Relaxed structures: MoTeSe on PtSeS

In the stack, the two sheets are strained by up to about 3% to share a cell.

The stack (Mo13Pt12S12Se25Te13), relaxed in r2SCAN+rVV10:
75
Lattice="12.4186 0 0 -6.2093 10.7549 0 0 0 23.3927" pbc="T T F"
Se 10.346 0 6.986
Se 1.036 1.793 6.987
Se 7.243 1.793 6.987
Se -2.069 3.586 6.987
Se 4.14 3.584 6.988
Se 1.036 5.379 6.986
Se 7.244 5.377 6.988
Se -2.068 7.17 6.985
Se 4.139 7.171 6.987
Se -5.174 8.96 6.987
Se 1.034 8.962 6.984
Se -2.07 10.753 6.986
Pt 6.208 0 8.355
Pt 3.106 1.792 8.355
Pt 9.312 1.794 8.354
Pt 0.002 3.587 8.353
Pt 6.209 3.585 8.358
Pt -3.104 5.378 8.356
Pt 3.106 5.378 8.356
Pt 0.001 7.171 8.355
Pt 6.209 7.168 8.357
Pt -3.104 8.96 8.354
Pt 3.103 8.963 8.354
Pt 6.209 10.754 8.351
S 8.274 0.005 9.587
S -1.034 1.797 9.573
S 5.177 1.789 9.591
S 2.077 3.581 9.584
S 8.281 3.592 9.589
S -1.029 5.382 9.587
S 5.173 5.376 9.594
S 2.069 7.17 9.591
S 8.277 7.168 9.591
S -1.034 8.961 9.592
S 5.166 8.962 9.583
S -4.14 10.747 9.581
Se 7.95 2.371 12.94
Se 4.606 3.208 12.937
Se 1.258 4.035 12.947
Se -2.085 4.855 12.942
Se 6.998 5.684 12.935
Se 3.655 6.512 12.937
Se 0.308 7.339 12.936
Se -3.031 8.171 12.938
Se 6.05 8.994 12.948
Se 2.703 9.815 12.943
Se -0.645 10.651 12.936
Se 2.222 0.73 12.95
Se 11.295 1.545 12.957
Mo 0.312 0.17 14.547
Mo 9.383 0.995 14.544
Mo 6.04 1.824 14.54
Mo 2.698 2.656 14.544
Mo -0.648 3.48 14.545
Mo 8.428 4.305 14.541
Mo 5.087 5.135 14.54
Mo 1.743 5.963 14.541
Mo -1.601 6.788 14.539
Mo 7.478 7.614 14.541
Mo 4.133 8.441 14.542
Mo 0.787 9.27 14.539
Mo -2.554 10.098 14.541
Te 2.221 0.722 16.386
Te 11.295 1.549 16.387
Te 7.952 2.376 16.385
Te 4.609 3.204 16.385
Te 1.265 4.031 16.386
Te -2.079 4.858 16.385
Te 6.997 5.685 16.384
Te 3.654 6.513 16.384
Te 0.31 7.34 16.384
Te -3.033 8.167 16.384
Te 6.042 8.994 16.386
Te 2.698 9.822 16.385
Te -0.645 10.649 16.384
